Relaxed structures from a DFT study of O2 adsorbed on bare rutile TiO2(110)

They can include metastable forms and reference structures, such as a clean host or a free molecule. Learned potentials proposed many of the starting structures, and made any amorphous part.

A slab (H12O80Ti36, net moment 2 μB), relaxed in r2SCAN+rVV10 with the first 54 atoms held:
128
Lattice="10.9719 0 0 3.3121 10.4601 0 0 0 27" pbc="T T F"
H 0.693 0.504 5
H 3.074 2.247 5
H 5.455 3.991 5
H 7.835 5.734 5
H 10.216 7.477 5
H 12.597 9.221 5
H 6.201 1.511 5.433
O 2.484 1.582 5.391
O 4.865 3.325 5.391
H 8.581 3.255 5.433
H 10.962 4.998 5.433
O 7.245 5.068 5.391
H 2.371 6.741 5.433
O 9.626 6.812 5.391
H 4.751 8.485 5.433
O 12.007 8.555 5.391
H 7.132 10.228 5.433
O 3.415 10.299 5.391
O 6.676 0.872 6.001
O 9.057 2.615 6.001
O 11.438 4.358 6.001
O 2.846 6.102 6.001
O 5.227 7.845 6.001
O 7.608 9.588 6.001
Ti 0 0 7.27
Ti 5.486 0 7.27
O 9.032 0.152 7.27
O 4.321 1.591 7.27
Ti 2.381 1.743 7.27
Ti 7.867 1.743 7.27
O 11.413 1.895 7.27
O 6.701 3.335 7.27
Ti 4.761 3.487 7.27
Ti 10.247 3.487 7.27
O 2.821 3.639 7.27
O 9.082 5.078 7.27
Ti 1.656 5.23 7.27
Ti 7.142 5.23 7.27
O 5.202 5.382 7.27
O 11.463 6.821 7.27
Ti 4.037 6.973 7.27
Ti 9.523 6.973 7.27
O 7.583 7.125 7.27
O 2.871 8.565 7.27
Ti 6.417 8.717 7.27
Ti 11.903 8.717 7.27
O 9.963 8.869 7.27
O 5.252 10.308 7.27
O 6.676 0.872 8.538
O 9.057 2.615 8.538
O 11.438 4.358 8.538
O 2.846 6.102 8.538
O 5.227 7.845 8.538
O 7.608 9.588 8.538
O 2.399 1.728 9.307
O 4.784 3.474 9.306
O 7.163 5.217 9.308
O 9.543 6.96 9.306
O 11.928 8.706 9.308
O 3.333 10.447 9.311
Ti 1.227 0.83 10.476
Ti 3.61 2.575 10.461
O 2.433 4.178 10.55
Ti 5.992 4.32 10.469
Ti 8.374 6.063 10.469
Ti 10.756 7.808 10.462
Ti 13.138 9.552 10.477
O 8.644 0.692 10.555
O 4.74 1.029 10.563
O 11.025 2.436 10.554
O 7.12 2.773 10.564
O 9.501 4.516 10.564
O 4.814 5.921 10.551
O 11.882 6.259 10.563
O 7.196 7.665 10.551
O 3.291 8.003 10.568
O 9.576 9.409 10.55
O 5.671 9.745 10.567
Ti 6.708 0.838 10.687
Ti 9.089 2.581 10.688
Ti 11.47 4.325 10.687
Ti 2.879 6.067 10.687
Ti 5.261 7.81 10.687
Ti 7.641 9.554 10.686
O 2.399 1.74 11.84
O 4.776 3.48 11.845
O 7.157 5.223 11.846
O 9.537 6.967 11.845
O 11.913 8.708 11.841
O 3.327 10.454 11.856
O 6.695 0.853 12.53
O 9.077 2.599 12.53
O 11.459 4.342 12.53
O 2.869 6.078 12.529
O 5.253 7.82 12.529
O 7.633 9.567 12.529
Ti 2.401 1.732 13.633
Ti 4.779 3.475 13.639
Ti 7.161 5.217 13.641
Ti 9.541 6.962 13.639
Ti 11.92 8.703 13.635
Ti 3.329 10.448 13.666
O 2.855 8.581 13.934
O 5.251 10.338 13.939
O 9.073 0.093 13.956
O 4.313 1.62 13.957
Ti 7.884 1.73 14.015
O 11.469 1.847 13.957
O 6.692 3.362 13.96
Ti 10.266 3.475 14.014
O 2.873 3.586 13.968
O 9.071 5.104 13.96
Ti 1.675 5.217 14.016
O 5.252 5.329 13.971
O 11.45 6.846 13.957
Ti 4.056 6.959 14.013
O 7.63 7.07 13.972
Ti 6.438 8.703 14.012
O 10.009 8.812 13.968
Ti 8.817 10.447 14.016
O 6.695 0.859 15.079
O 9.081 2.594 15.078
O 11.456 4.345 15.079
O 2.863 6.093 15.078
O 5.234 7.848 15.078
O 7.621 9.579 15.079
O 3.329 10.39 16.226
O 4.324 10.42 16.904

A slab (H12O80Ti36, net moment 2 μB), relaxed in r2SCAN+rVV10 with the first 54 atoms held:
128
Lattice="10.9719 0 0 3.3121 10.4601 0 0 0 27" pbc="T T F"
H 0.693 0.504 5
H 3.074 2.247 5
H 5.455 3.991 5
H 7.835 5.734 5
H 10.216 7.477 5
H 12.597 9.221 5
H 6.201 1.511 5.433
O 2.484 1.582 5.391
O 4.865 3.325 5.391
H 8.581 3.255 5.433
H 10.962 4.998 5.433
O 7.245 5.068 5.391
H 2.371 6.741 5.433
O 9.626 6.812 5.391
H 4.751 8.485 5.433
O 12.007 8.555 5.391
H 7.132 10.228 5.433
O 3.415 10.299 5.391
O 6.676 0.872 6.001
O 9.057 2.615 6.001
O 11.438 4.358 6.001
O 2.846 6.102 6.001
O 5.227 7.845 6.001
O 7.608 9.588 6.001
Ti 0 0 7.27
Ti 5.486 0 7.27
O 9.032 0.152 7.27
O 4.321 1.591 7.27
Ti 2.381 1.743 7.27
Ti 7.867 1.743 7.27
O 11.413 1.895 7.27
O 6.701 3.335 7.27
Ti 4.761 3.487 7.27
Ti 10.247 3.487 7.27
O 2.821 3.639 7.27
O 9.082 5.078 7.27
Ti 1.656 5.23 7.27
Ti 7.142 5.23 7.27
O 5.202 5.382 7.27
O 11.463 6.821 7.27
Ti 4.037 6.973 7.27
Ti 9.523 6.973 7.27
O 7.583 7.125 7.27
O 2.871 8.565 7.27
Ti 6.417 8.717 7.27
Ti 11.903 8.717 7.27
O 9.963 8.869 7.27
O 5.252 10.308 7.27
O 6.676 0.872 8.538
O 9.057 2.615 8.538
O 11.438 4.358 8.538
O 2.846 6.102 8.538
O 5.227 7.845 8.538
O 7.608 9.588 8.538
O 2.398 1.728 9.308
O 4.783 3.475 9.306
O 7.163 5.217 9.308
O 9.543 6.96 9.306
O 11.927 8.706 9.308
O 3.332 10.447 9.311
Ti 1.225 0.833 10.476
Ti 3.607 2.578 10.462
Ti 5.99 4.322 10.469
Ti 8.371 6.067 10.469
Ti 10.754 7.811 10.463
Ti 13.136 9.555 10.477
O 8.644 0.693 10.555
O 4.74 1.03 10.563
O 11.024 2.436 10.555
O 7.12 2.773 10.564
O 2.433 4.179 10.55
O 9.501 4.517 10.564
O 4.814 5.922 10.552
O 11.882 6.26 10.563
O 7.195 7.665 10.552
O 3.291 8.003 10.568
O 9.576 9.409 10.551
O 5.671 9.746 10.567
Ti 6.707 0.841 10.687
Ti 9.088 2.584 10.688
Ti 11.468 4.328 10.687
Ti 2.877 6.069 10.687
Ti 5.258 7.813 10.688
Ti 7.639 9.557 10.687
O 2.399 1.74 11.84
O 4.776 3.48 11.845
O 7.157 5.223 11.847
O 9.537 6.966 11.845
O 11.913 8.708 11.841
O 3.326 10.454 11.856
O 6.695 0.855 12.53
O 9.076 2.6 12.53
O 11.458 4.343 12.53
O 2.868 6.079 12.53
O 5.252 7.821 12.529
O 7.632 9.568 12.529
Ti 2.401 1.732 13.633
Ti 4.779 3.475 13.639
Ti 7.16 5.218 13.642
Ti 9.54 6.962 13.64
Ti 11.919 8.704 13.635
Ti 3.329 10.448 13.665
O 2.854 8.582 13.937
O 5.251 10.338 13.94
O 9.072 0.094 13.954
O 4.312 1.62 13.958
Ti 7.884 1.731 14.015
O 11.468 1.848 13.956
O 6.692 3.362 13.962
Ti 10.266 3.475 14.015
O 2.873 3.587 13.967
O 9.07 5.104 13.962
Ti 1.675 5.217 14.016
O 5.252 5.329 13.971
O 11.449 6.846 13.958
Ti 4.055 6.959 14.014
O 7.63 7.071 13.971
Ti 6.438 8.703 14.013
O 10.008 8.813 13.968
Ti 8.816 10.447 14.016
O 6.695 0.859 15.079
O 9.082 2.594 15.079
O 11.456 4.344 15.079
O 2.863 6.093 15.079
O 5.234 7.848 15.078
O 7.621 9.58 15.079
O 3.332 10.402 16.227
O 0.977 0.232 16.897

A slab (H12O80Ti36, net moment 2 μB), relaxed in r2SCAN+rVV10 with the first 54 atoms held:
128
Lattice="10.9719 0 0 3.3121 10.4601 0 0 0 27" pbc="T T F"
H 0.693 0.504 5
H 3.074 2.247 5
H 5.455 3.991 5
H 7.835 5.734 5
H 10.216 7.477 5
H 12.597 9.221 5
H 6.201 1.511 5.433
O 2.484 1.582 5.391
O 4.865 3.325 5.391
H 8.581 3.255 5.433
H 10.962 4.998 5.433
O 7.245 5.068 5.391
H 2.371 6.741 5.433
O 9.626 6.812 5.391
H 4.751 8.485 5.433
O 12.007 8.555 5.391
H 7.132 10.228 5.433
O 3.415 10.299 5.391
O 6.676 0.872 6.001
O 9.057 2.615 6.001
O 11.438 4.358 6.001
O 2.846 6.102 6.001
O 5.227 7.845 6.001
O 7.608 9.588 6.001
Ti 0 0 7.27
Ti 5.486 0 7.27
O 9.032 0.152 7.27
O 4.321 1.591 7.27
Ti 2.381 1.743 7.27
Ti 7.867 1.743 7.27
O 11.413 1.895 7.27
O 6.701 3.335 7.27
Ti 4.761 3.487 7.27
Ti 10.247 3.487 7.27
O 2.821 3.639 7.27
O 9.082 5.078 7.27
Ti 1.656 5.23 7.27
Ti 7.142 5.23 7.27
O 5.202 5.382 7.27
O 11.463 6.821 7.27
Ti 4.037 6.973 7.27
Ti 9.523 6.973 7.27
O 7.583 7.125 7.27
O 2.871 8.565 7.27
Ti 6.417 8.717 7.27
Ti 11.903 8.717 7.27
O 9.963 8.869 7.27
O 5.252 10.308 7.27
O 6.676 0.872 8.538
O 9.057 2.615 8.538
O 11.438 4.358 8.538
O 2.846 6.102 8.538
O 5.227 7.845 8.538
O 7.608 9.588 8.538
O 2.401 1.732 9.308
O 4.78 3.475 9.307
O 7.165 5.221 9.308
O 9.542 6.962 9.311
O 11.92 8.703 9.308
O 3.333 10.45 9.307
Ti 1.212 0.858 10.469
Ti 3.593 2.603 10.469
Ti 5.976 4.346 10.463
Ti 8.357 6.092 10.477
Ti 10.732 7.829 10.476
Ti 13.113 9.575 10.462
O 8.643 0.693 10.551
O 4.739 1.032 10.564
O 11.024 2.436 10.552
O 7.119 2.775 10.563
O 2.434 4.179 10.552
O 9.5 4.518 10.568
O 4.814 5.924 10.551
O 11.881 6.261 10.567
O 7.194 7.667 10.556
O 3.289 8.005 10.563
O 9.575 9.41 10.555
O 5.67 9.748 10.564
Ti 6.693 0.859 10.687
Ti 9.075 2.602 10.688
Ti 11.455 4.344 10.688
Ti 2.865 6.088 10.687
Ti 5.244 7.832 10.688
Ti 7.625 9.576 10.688
O 2.395 1.737 11.847
O 4.775 3.481 11.846
O 7.151 5.222 11.842
O 11.921 8.714 11.841
O 3.326 10.454 11.845
O 9.537 6.968 11.856
O 6.694 0.86 12.53
O 9.076 2.597 12.53
O 11.46 4.339 12.53
O 2.868 6.086 12.53
O 5.243 7.832 12.53
O 7.623 9.578 12.53
Ti 2.398 1.733 13.642
Ti 4.778 3.476 13.64
Ti 7.157 5.218 13.636
Ti 11.922 8.707 13.634
Ti 3.329 10.45 13.64
Ti 9.539 6.962 13.665
O 9.063 5.099 13.941
O 11.46 6.854 13.944
O 9.082 0.102 13.967
O 4.308 1.619 13.964
Ti 7.885 1.733 14.017
O 11.461 1.845 13.971
O 6.686 3.361 13.96
Ti 10.265 3.475 14.015
O 2.867 3.586 13.97
Ti 1.675 5.219 14.014
O 5.246 5.328 13.967
Ti 4.054 6.963 14.017
O 7.621 7.07 13.952
O 2.862 8.596 13.96
Ti 6.434 8.706 14.015
O 10.017 8.823 13.954
O 5.241 10.338 13.963
Ti 8.816 10.45 14.015
O 6.694 0.858 15.08
O 9.072 2.607 15.079
O 11.445 4.362 15.079
O 2.859 6.095 15.079
O 5.245 7.834 15.079
O 7.633 9.568 15.079
O 9.54 6.929 16.231
O 10.389 7.458 16.899

A slab (H12O80Ti36, net moment 2 μB), relaxed in r2SCAN+rVV10 with the first 54 atoms held:
128
Lattice="10.9719 0 0 3.3121 10.4601 0 0 0 27" pbc="T T F"
H 0.693 0.504 5
H 3.074 2.247 5
H 5.455 3.991 5
H 7.835 5.734 5
H 10.216 7.477 5
H 12.597 9.221 5
H 6.201 1.511 5.433
O 2.484 1.582 5.391
O 4.865 3.325 5.391
H 8.581 3.255 5.433
H 10.962 4.998 5.433
O 7.245 5.068 5.391
H 2.371 6.741 5.433
O 9.626 6.812 5.391
H 4.751 8.485 5.433
O 12.007 8.555 5.391
H 7.132 10.228 5.433
O 3.415 10.299 5.391
O 6.676 0.872 6.001
O 9.057 2.615 6.001
O 11.438 4.358 6.001
O 2.846 6.102 6.001
O 5.227 7.845 6.001
O 7.608 9.588 6.001
Ti 0 0 7.27
Ti 5.486 0 7.27
O 9.032 0.152 7.27
O 4.321 1.591 7.27
Ti 2.381 1.743 7.27
Ti 7.867 1.743 7.27
O 11.413 1.895 7.27
O 6.701 3.335 7.27
Ti 4.761 3.487 7.27
Ti 10.247 3.487 7.27
O 2.821 3.639 7.27
O 9.082 5.078 7.27
Ti 1.656 5.23 7.27
Ti 7.142 5.23 7.27
O 5.202 5.382 7.27
O 11.463 6.821 7.27
Ti 4.037 6.973 7.27
Ti 9.523 6.973 7.27
O 7.583 7.125 7.27
O 2.871 8.565 7.27
Ti 6.417 8.717 7.27
Ti 11.903 8.717 7.27
O 9.963 8.869 7.27
O 5.252 10.308 7.27
O 6.676 0.872 8.538
O 9.057 2.615 8.538
O 11.438 4.358 8.538
O 2.846 6.102 8.538
O 5.227 7.845 8.538
O 7.608 9.588 8.538
O 2.402 1.731 9.311
O 4.779 3.471 9.308
O 7.164 5.218 9.306
O 9.544 6.96 9.308
O 11.923 8.703 9.306
O 3.336 10.449 9.308
Ti 1.235 0.837 10.477
Ti 3.607 2.575 10.478
Ti 5.989 4.319 10.462
Ti 8.372 6.064 10.469
Ti 10.753 7.808 10.469
Ti 13.136 9.553 10.461
O 8.645 0.692 10.55
O 4.74 1.029 10.568
O 11.024 2.436 10.555
O 7.12 2.773 10.563
O 2.433 4.179 10.555
O 9.501 4.516 10.564
O 4.814 5.922 10.551
O 11.882 6.26 10.564
O 7.195 7.665 10.551
O 3.291 8.003 10.562
O 9.576 9.409 10.551
O 5.672 9.746 10.567
Ti 6.708 0.838 10.687
Ti 9.089 2.582 10.687
Ti 11.469 4.325 10.688
Ti 2.878 6.069 10.687
Ti 5.259 7.811 10.686
Ti 7.64 9.555 10.687
O 4.78 3.484 11.842
O 7.157 5.223 11.845
O 9.537 6.966 11.846
O 11.918 8.71 11.845
O 3.323 10.451 11.84
O 2.395 1.737 11.857
O 6.702 0.851 12.529
O 9.075 2.597 12.53
O 11.457 4.343 12.53
O 2.868 6.086 12.53
O 5.249 7.823 12.529
O 7.633 9.564 12.529
Ti 4.781 3.475 13.635
Ti 7.16 5.218 13.639
Ti 9.541 6.961 13.641
Ti 11.921 8.705 13.639
Ti 3.329 10.446 13.633
Ti 2.398 1.733 13.666
O 4.321 1.62 13.935
O 5.236 10.327 13.942
O 9.078 0.096 13.967
Ti 7.886 1.73 14.016
O 11.452 1.836 13.955
O 6.693 3.363 13.958
Ti 10.265 3.474 14.015
O 2.876 3.591 13.955
O 9.072 5.105 13.961
Ti 1.674 5.218 14.015
O 5.253 5.33 13.968
O 11.451 6.847 13.961
Ti 4.055 6.96 14.016
O 7.632 7.072 13.971
O 2.858 8.589 13.958
Ti 6.436 8.701 14.012
O 10.011 8.813 13.971
Ti 8.818 10.447 14.013
O 6.691 0.861 15.078
O 9.076 2.601 15.079
O 11.461 4.337 15.078
O 2.865 6.088 15.079
O 5.243 7.838 15.079
O 7.615 9.59 15.077
O 2.451 1.722 16.227
O 2.193 0.764 16.909

A slab (H12O80Ti36, net moment 2 μB), relaxed in r2SCAN+rVV10 with the first 54 atoms held:
128
Lattice="10.9719 0 0 3.3121 10.4601 0 0 0 27" pbc="T T F"
H 0.69 0.5 5
H 3.07 2.25 5
H 5.46 3.99 5
H 7.84 5.73 5
H 10.22 7.48 5
H 12.6 9.22 5
H 6.2 1.51 5.43
O 2.48 1.58 5.39
O 4.86 3.32 5.39
H 8.58 3.26 5.43
H 10.96 5 5.43
O 7.24 5.07 5.39
H 2.37 6.74 5.43
O 9.63 6.81 5.39
H 4.75 8.48 5.43
O 12.01 8.56 5.39
H 7.13 10.23 5.43
O 3.42 10.3 5.39
O 6.68 0.87 6
O 9.06 2.62 6
O 11.44 4.36 6
O 2.85 6.1 6
O 5.23 7.84 6
O 7.61 9.59 6
Ti 0 0 7.27
Ti 5.49 0 7.27
O 9.03 0.15 7.27
O 4.32 1.59 7.27
Ti 2.38 1.74 7.27
Ti 7.87 1.74 7.27
O 11.41 1.9 7.27
O 6.7 3.34 7.27
Ti 4.76 3.49 7.27
Ti 10.25 3.49 7.27
O 2.82 3.64 7.27
O 9.08 5.08 7.27
Ti 1.66 5.23 7.27
Ti 7.14 5.23 7.27
O 5.2 5.38 7.27
O 11.46 6.82 7.27
Ti 4.04 6.97 7.27
Ti 9.52 6.97 7.27
O 7.58 7.12 7.27
O 2.87 8.56 7.27
Ti 6.42 8.72 7.27
Ti 11.9 8.72 7.27
O 9.96 8.87 7.27
O 5.25 10.31 7.27
O 6.68 0.87 8.54
O 9.06 2.62 8.54
O 11.44 4.36 8.54
O 2.85 6.1 8.54
O 5.23 7.84 8.54
O 7.61 9.59 8.54
O 2.399 1.731 9.306
O 4.785 3.478 9.309
O 7.161 5.219 9.312
O 9.539 6.96 9.308
O 11.924 8.708 9.306
O 3.332 10.45 9.307
Ti 1.23 0.836 10.469
Ti 3.613 2.58 10.462
Ti 5.995 4.325 10.479
Ti 8.367 6.063 10.477
Ti 10.75 7.807 10.461
Ti 13.133 9.552 10.469
O 8.645 0.693 10.554
O 4.741 1.031 10.562
O 11.025 2.437 10.554
O 7.121 2.773 10.567
O 2.434 4.18 10.553
O 9.502 4.518 10.566
O 4.814 5.923 10.559
O 11.882 6.261 10.561
O 7.195 7.667 10.558
O 3.29 8.005 10.562
O 9.575 9.41 10.554
O 5.671 9.748 10.562
Ti 6.708 0.84 10.69
Ti 9.088 2.584 10.688
Ti 11.469 4.327 10.687
Ti 2.877 6.07 10.687
Ti 5.259 7.814 10.687
Ti 7.639 9.558 10.689
O 2.396 1.736 11.845
O 4.773 3.475 11.842
O 9.543 6.97 11.841
O 11.919 8.71 11.844
O 3.328 10.453 11.846
O 7.159 5.221 11.858
O 6.697 0.853 12.532
O 9.079 2.597 12.531
O 11.46 4.342 12.53
O 2.862 6.089 12.529
O 5.243 7.836 12.53
O 7.627 9.577 12.531
Ti 2.398 1.733 13.64
Ti 4.777 3.476 13.636
Ti 9.541 6.966 13.634
Ti 11.921 8.707 13.639
Ti 3.329 10.451 13.642
Ti 7.159 5.218 13.667
O 6.683 3.357 13.949
O 9.08 5.112 13.949
O 5.239 5.328 13.943
O 7.636 7.081 13.949
O 9.08 0.101 13.969
O 4.306 1.618 13.961
Ti 7.885 1.732 14.017
O 11.459 1.843 13.969
Ti 10.266 3.476 14.014
O 2.866 3.585 13.966
Ti 1.673 5.22 14.016
O 11.454 6.853 13.96
Ti 4.053 6.963 14.013
O 2.861 8.595 13.963
Ti 6.434 8.708 14.013
O 10.014 8.819 13.966
O 5.239 10.336 13.964
Ti 8.816 10.45 14.019
O 6.692 0.864 15.08
O 9.068 2.615 15.079
O 11.453 4.35 15.079
O 2.866 6.09 15.078
O 5.254 7.821 15.079
O 7.626 9.573 15.08
O 7.116 5.22 16.226
O 7.413 6.167 16.909
